Relaxed structures: Pm-3m PrCd(100) on Fm-3m SrO(100)

8 cells of PrCd(100) on 9 of SrO(100), with [01-1] along [011]; the film is strained by +0.3% and +0.3% in the plane and −0.6% along its normal. The learned potential PET-MAD placed the film on the substrate, for up to three pairs of terminations. DFT then relaxed up to 6 Å on each side of the interface, with the rest of the substrate held and the rest of the film rigid, and the same atoms of each slab alone.

The interface (24 Cd, 63 O, 24 Pr and 63 Sr atoms), relaxed in r2SCAN+rVV10:
174
Lattice="10.9224 0 0 0 10.9224 0 0 0 40.96" pbc="T T F"
Sr 0 0 6.541
Sr 3.64 0 6.541
Sr 7.281 0 6.541
Sr 0 3.641 6.541
Sr 3.64 3.641 6.541
Sr 7.281 3.641 6.541
Sr 0 7.282 6.541
Sr 3.64 7.282 6.541
Sr 7.281 7.282 6.541
O 1.819 1.816 6.612
O 5.46 1.816 6.612
O 9.101 1.816 6.612
O 1.819 5.457 6.612
O 5.46 5.457 6.612
O 9.101 5.457 6.612
O 1.819 9.098 6.612
O 5.46 9.098 6.612
O 9.101 9.098 6.612
O 3.639 0.001 9.092
O 7.28 0.001 9.092
O 10.921 0.001 9.092
Sr 1.821 1.822 9.091
Sr 5.462 1.822 9.091
Sr 9.102 1.822 9.091
O 3.639 3.642 9.092
O 7.28 3.642 9.092
O 10.921 3.642 9.092
Sr 1.821 5.463 9.091
Sr 5.462 5.463 9.091
Sr 9.102 5.463 9.091
O 3.639 7.283 9.092
O 7.28 7.283 9.092
O 10.921 7.283 9.092
Sr 1.821 9.104 9.091
Sr 5.462 9.104 9.091
Sr 9.102 9.104 9.091
Sr 0 0 11.672
Sr 3.641 0 11.672
Sr 7.282 0 11.672
O 1.82 1.82 11.672
O 5.461 1.82 11.672
O 9.102 1.82 11.672
Sr 0 3.641 11.672
Sr 3.641 3.641 11.672
Sr 7.282 3.641 11.672
O 1.82 5.461 11.672
O 5.461 5.461 11.672
O 9.102 5.461 11.672
Sr 0 7.282 11.672
Sr 3.641 7.282 11.672
Sr 7.282 7.282 11.672
O 1.82 9.102 11.672
O 5.461 9.102 11.672
O 9.102 9.102 11.672
O 0 0 14.247
O 3.641 0 14.247
O 7.282 0 14.247
Sr 1.82 1.82 14.247
Sr 5.461 1.82 14.247
Sr 9.102 1.82 14.247
O 0 3.641 14.247
O 3.641 3.641 14.247
O 7.282 3.641 14.247
Sr 1.82 5.461 14.247
Sr 5.461 5.461 14.247
Sr 9.102 5.461 14.247
O 0 7.282 14.247
O 3.641 7.282 14.247
O 7.282 7.282 14.247
Sr 1.82 9.102 14.247
Sr 5.461 9.102 14.247
Sr 9.102 9.102 14.247
Sr 0 0 16.821
Sr 3.641 0 16.821
Sr 7.282 0 16.821
O 1.82 1.82 16.821
O 5.461 1.82 16.821
O 9.102 1.82 16.821
Sr 0 3.641 16.821
Sr 3.641 3.641 16.821
Sr 7.282 3.641 16.821
O 1.82 5.461 16.821
O 5.461 5.461 16.821
O 9.102 5.461 16.821
Sr 0 7.282 16.821
Sr 3.641 7.282 16.821
Sr 7.282 7.282 16.821
O 1.82 9.102 16.821
O 5.461 9.102 16.821
O 9.102 9.102 16.821
O 3.641 3.641 19.331
Sr 1.846 1.846 19.362
Sr 5.436 1.846 19.362
Sr 9.103 1.82 19.414
O 7.311 3.641 19.396
O 10.895 3.641 19.396
Sr 1.846 5.436 19.362
Sr 5.436 5.436 19.362
Sr 9.103 5.462 19.414
O 3.641 7.31 19.396
Sr 1.82 9.102 19.414
Sr 5.462 9.102 19.414
Sr 9.102 9.102 19.388
O 3.641 10.894 19.395
O 7.314 7.314 19.454
O 10.891 7.314 19.454
O 7.314 10.891 19.454
O 10.891 10.89 19.454
O 1.829 1.829 21.753
O 5.454 1.829 21.753
O 1.83 5.453 21.753
O 5.454 5.453 21.753
Sr 3.642 0.077 21.943
Sr 0.078 3.641 21.943
Sr 7.205 3.641 21.943
Sr 3.642 7.204 21.944
Sr 0.105 0.104 22.018
Sr 7.178 0.105 22.018
O 9.103 1.803 21.961
O 9.103 5.48 21.961
Sr 0.105 7.178 22.018
Sr 7.178 7.177 22.018
O 1.804 9.102 21.961
O 5.48 9.102 21.96
Sr 3.642 3.641 22.169
O 9.103 9.102 22.533
Cd 5.507 9.103 24.349
Cd 9.104 1.778 24.35
Cd 9.104 5.506 24.35
Cd 1.779 9.103 24.351
Pr 9.104 9.103 24.738
Cd 3.644 0.893 25.15
Cd 0.9 3.646 25.151
Cd 6.399 3.644 25.151
Cd 3.643 6.392 25.152
Pr 0.721 0.72 26.588
Pr 6.569 0.72 26.59
Pr 0.721 6.568 26.59
Pr 6.568 6.567 26.59
Pr 3.648 3.642 26.748
Pr 9.109 3.643 26.877
Pr 3.647 9.105 26.877
Cd 3.644 0.975 28.556
Cd 0.98 3.645 28.555
Cd 6.316 3.645 28.556
Cd 3.644 6.311 28.554
Cd 9.107 0.787 28.666
Cd 9.106 6.501 28.666
Cd 0.791 9.106 28.667
Cd 6.505 9.105 28.665
Pr 0.916 0.913 30.497
Pr 6.377 0.913 30.497
Pr 3.646 3.644 30.497
Pr 9.107 3.644 30.497
Pr 0.916 6.375 30.497
Pr 6.377 6.375 30.497
Pr 3.646 9.105 30.497
Pr 9.107 9.105 30.497
Cd 3.646 0.912 32.545
Cd 9.108 0.912 32.545
Cd 0.916 3.643 32.545
Cd 6.377 3.643 32.545
Cd 3.646 6.374 32.545
Cd 9.108 6.374 32.545
Cd 0.916 9.104 32.545
Cd 6.377 9.104 32.545
Pr 0.915 0.906 34.331
Pr 6.377 0.906 34.331
Pr 3.646 3.637 34.331
Pr 9.107 3.637 34.331
Pr 0.915 6.367 34.331
Pr 6.377 6.367 34.331
Pr 3.646 9.098 34.331
Pr 9.107 9.098 34.331

The strained slab of Pm-3m PrCd(100) alone (24 Cd and 24 Pr atoms), relaxed in r2SCAN+rVV10:
48
Lattice="10.9224 0 0 0 10.9224 0 0 0 23.04" pbc="T T F"
Cd 3.641 0.702 6.789
Cd 9.106 1.127 6.791
Cd 0.7 3.644 6.79
Cd 6.588 3.649 6.789
Cd 9.102 6.167 6.79
Cd 3.645 6.591 6.79
Cd 1.125 9.109 6.79
Cd 6.164 9.105 6.792
Pr 3.644 3.647 8.463
Pr 9.105 9.108 8.466
Pr 0.913 0.916 8.626
Pr 6.373 0.917 8.623
Pr 0.913 6.377 8.623
Pr 6.374 6.377 8.626
Pr 9.104 3.647 8.764
Pr 3.643 9.108 8.764
Cd 9.103 0.824 10.615
Cd 3.644 1.011 10.614
Cd 1.007 3.648 10.614
Cd 6.279 3.646 10.614
Cd 3.642 6.284 10.614
Cd 9.105 6.472 10.615
Cd 0.819 9.107 10.615
Cd 6.467 9.109 10.614
Pr 0.912 0.917 12.513
Pr 6.373 0.917 12.513
Pr 3.643 3.648 12.513
Pr 9.104 3.648 12.513
Pr 0.912 6.378 12.513
Pr 6.373 6.378 12.513
Pr 3.643 9.109 12.513
Pr 9.104 9.109 12.513
Cd 3.643 0.916 14.561
Cd 9.104 0.916 14.561
Cd 0.912 3.647 14.561
Cd 6.373 3.647 14.561
Cd 3.643 6.377 14.561
Cd 9.104 6.377 14.561
Cd 0.912 9.108 14.561
Cd 6.373 9.108 14.561
Pr 0.912 0.91 16.347
Pr 6.373 0.91 16.347
Pr 3.643 3.64 16.347
Pr 9.104 3.64 16.347
Pr 0.912 6.371 16.347
Pr 6.373 6.371 16.347
Pr 3.643 9.102 16.347
Pr 9.104 9.102 16.347

The interface (24 Cd, 63 O, 24 Pr and 63 Sr atoms), relaxed in r2SCAN+rVV10:
174
Lattice="10.9224 0 0 0 10.9224 0 0 0 43.2" pbc="T T F"
Sr 0 0 7.528
Sr 3.64 0 7.528
Sr 7.281 0 7.528
Sr 0 3.641 7.528
Sr 3.64 3.641 7.528
Sr 7.281 3.641 7.528
Sr 0 7.282 7.528
Sr 3.64 7.282 7.528
Sr 7.281 7.282 7.528
O 1.819 1.816 7.599
O 5.46 1.816 7.599
O 9.101 1.816 7.599
O 1.819 5.457 7.599
O 5.46 5.457 7.599
O 9.101 5.457 7.599
O 1.819 9.098 7.599
O 5.46 9.098 7.599
O 9.101 9.098 7.599
O 3.639 0.001 10.079
O 7.28 0.001 10.079
O 10.921 0.001 10.079
Sr 1.821 1.822 10.078
Sr 5.462 1.822 10.078
Sr 9.102 1.822 10.078
O 3.639 3.642 10.079
O 7.28 3.642 10.079
O 10.921 3.642 10.079
Sr 1.821 5.463 10.078
Sr 5.462 5.463 10.078
Sr 9.102 5.463 10.078
O 3.639 7.283 10.079
O 7.28 7.283 10.079
O 10.921 7.283 10.079
Sr 1.821 9.104 10.078
Sr 5.462 9.104 10.078
Sr 9.102 9.104 10.078
Sr 0 0 12.66
Sr 3.641 0 12.66
Sr 7.282 0 12.66
O 1.82 1.82 12.66
O 5.461 1.82 12.66
O 9.102 1.82 12.66
Sr 0 3.641 12.66
Sr 3.641 3.641 12.66
Sr 7.282 3.641 12.66
O 1.82 5.461 12.66
O 5.461 5.461 12.66
O 9.102 5.461 12.66
Sr 0 7.282 12.66
Sr 3.641 7.282 12.66
Sr 7.282 7.282 12.66
O 1.82 9.102 12.66
O 5.461 9.102 12.66
O 9.102 9.102 12.66
O 0 0 15.234
O 3.641 0 15.234
O 7.282 0 15.234
Sr 1.82 1.82 15.234
Sr 5.461 1.82 15.234
Sr 9.102 1.82 15.234
O 0 3.641 15.234
O 3.641 3.641 15.234
O 7.282 3.641 15.234
Sr 1.82 5.461 15.234
Sr 5.461 5.461 15.234
Sr 9.102 5.461 15.234
O 0 7.282 15.234
O 3.641 7.282 15.234
O 7.282 7.282 15.234
Sr 1.82 9.102 15.234
Sr 5.461 9.102 15.234
Sr 9.102 9.102 15.234
Sr 0 0 17.808
Sr 3.641 0 17.808
Sr 7.282 0 17.808
O 1.82 1.82 17.808
O 5.461 1.82 17.808
O 9.102 1.82 17.808
Sr 0 3.641 17.808
Sr 3.641 3.641 17.808
Sr 7.282 3.641 17.808
O 1.82 5.461 17.808
O 5.461 5.461 17.808
O 9.102 5.461 17.808
Sr 0 7.282 17.808
Sr 3.641 7.282 17.808
Sr 7.282 7.282 17.808
O 1.82 9.102 17.808
O 5.461 9.102 17.808
O 9.102 9.102 17.808
Sr 1.825 1.819 20.321
Sr 5.463 1.812 20.312
Sr 1.834 9.101 20.315
O 3.628 0.014 20.363
O 10.913 0.054 20.396
Sr 9.085 1.814 20.398
O 0.028 3.612 20.422
O 3.588 3.649 20.388
O 7.301 3.664 20.366
Sr 1.831 5.479 20.399
Sr 5.464 5.471 20.41
Sr 9.097 5.467 20.409
O 3.686 7.27 20.401
O 10.898 7.266 20.365
Sr 5.467 9.097 20.396
Sr 9.097 9.1 20.41
O 7.301 10.878 20.399
O 7.275 7.296 20.468
O 5.471 1.814 22.66
O 1.826 9.096 22.665
Sr 3.62 0.025 22.919
Sr 3.671 3.564 22.92
Sr 7.22 3.639 22.875
Sr 0.01 7.337 22.867
Sr 0.091 10.905 22.928
Sr 0.029 3.607 22.952
O 5.41 5.359 23.036
O 9.169 5.397 22.982
O 1.834 5.552 23.047
Sr 3.672 7.361 22.966
Sr 7.207 10.901 22.951
O 9.009 1.808 23.066
O 5.388 9.185 23.137
O 9.217 9.157 23.088
Sr 7.294 7.254 23.177
O 1.842 1.806 23.277
Pr 8.559 1.82 25.52
Pr 1.812 5.963 25.496
Pr 9.49 5.081 25.635
Pr 9.773 9.313 25.694
Pr 1.895 1.782 25.79
Pr 5.228 4.747 25.76
Pr 5.058 9.568 25.792
Pr 7.359 7.185 26.858
Cd 5.143 1.669 27.346
Cd 1.988 9.464 27.301
Cd 4.149 7.103 27.492
Cd 7.516 10.378 27.577
Cd 7.531 4.028 27.898
Cd 10.566 7.073 27.872
Cd 10.35 1.611 27.998
Cd 2.085 4.262 28.025
Pr 4.826 9.757 29.519
Pr 4.827 4.378 29.643
Pr 10.256 9.79 29.625
Pr 2.24 1.456 29.705
Pr 10.278 4.33 29.675
Pr 2.095 7.142 29.844
Pr 7.475 1.584 29.857
Pr 7.554 7.076 29.869
Cd 4.826 1.596 31.616
Cd 10.288 1.596 31.616
Cd 2.096 4.327 31.616
Cd 7.557 4.327 31.616
Cd 4.826 7.058 31.616
Cd 10.288 7.058 31.616
Cd 2.096 9.788 31.616
Cd 7.557 9.788 31.616
Pr 2.094 1.585 33.61
Pr 7.555 1.585 33.61
Pr 4.824 4.315 33.61
Pr 10.286 4.315 33.61
Pr 2.094 7.046 33.61
Pr 7.555 7.046 33.61
Pr 4.824 9.777 33.61
Pr 10.286 9.777 33.61
Cd 4.827 1.585 35.475
Cd 10.288 1.585 35.475
Cd 2.096 4.316 35.475
Cd 7.557 4.316 35.475
Cd 4.827 7.046 35.475
Cd 10.288 7.046 35.475
Cd 2.096 9.777 35.475
Cd 7.557 9.777 35.475

The strained slab of Pm-3m PrCd(100) alone (24 Cd and 24 Pr atoms), relaxed in r2SCAN+rVV10:
48
Lattice="10.9224 0 0 0 10.9224 0 0 0 23.04" pbc="T T F"
Pr 2.128 1.624 6.915
Pr 7.591 1.623 6.913
Pr 4.859 4.354 6.914
Pr 10.321 4.352 6.914
Pr 2.128 7.083 6.912
Pr 7.588 7.085 6.914
Pr 4.859 9.815 6.913
Pr 10.32 9.817 6.914
Cd 4.86 1.623 8.653
Cd 10.319 1.623 8.658
Cd 2.128 4.355 8.656
Cd 7.59 4.354 8.653
Cd 4.857 7.085 8.654
Cd 10.32 7.084 8.651
Cd 2.128 9.814 8.652
Cd 7.589 9.816 8.655
Pr 2.129 1.623 10.587
Pr 7.589 1.624 10.588
Pr 4.859 4.354 10.587
Pr 10.32 4.355 10.587
Pr 2.127 7.085 10.588
Pr 7.589 7.085 10.586
Pr 4.859 9.815 10.587
Pr 10.32 9.814 10.587
Cd 4.859 1.625 12.499
Cd 10.32 1.625 12.499
Cd 2.128 4.356 12.499
Cd 7.589 4.356 12.499
Cd 4.859 7.086 12.499
Cd 10.32 7.086 12.499
Cd 2.128 9.817 12.499
Cd 7.589 9.817 12.499
Pr 2.126 1.613 14.493
Pr 7.587 1.613 14.493
Pr 4.857 4.344 14.493
Pr 10.318 4.344 14.493
Pr 2.126 7.074 14.493
Pr 7.587 7.074 14.493
Pr 4.857 9.805 14.493
Pr 10.318 9.805 14.493
Cd 4.859 1.614 16.358
Cd 10.32 1.614 16.358
Cd 2.128 4.344 16.358
Cd 7.59 4.344 16.358
Cd 4.859 7.075 16.358
Cd 10.32 7.075 16.358
Cd 2.128 9.805 16.358
Cd 7.59 9.805 16.358
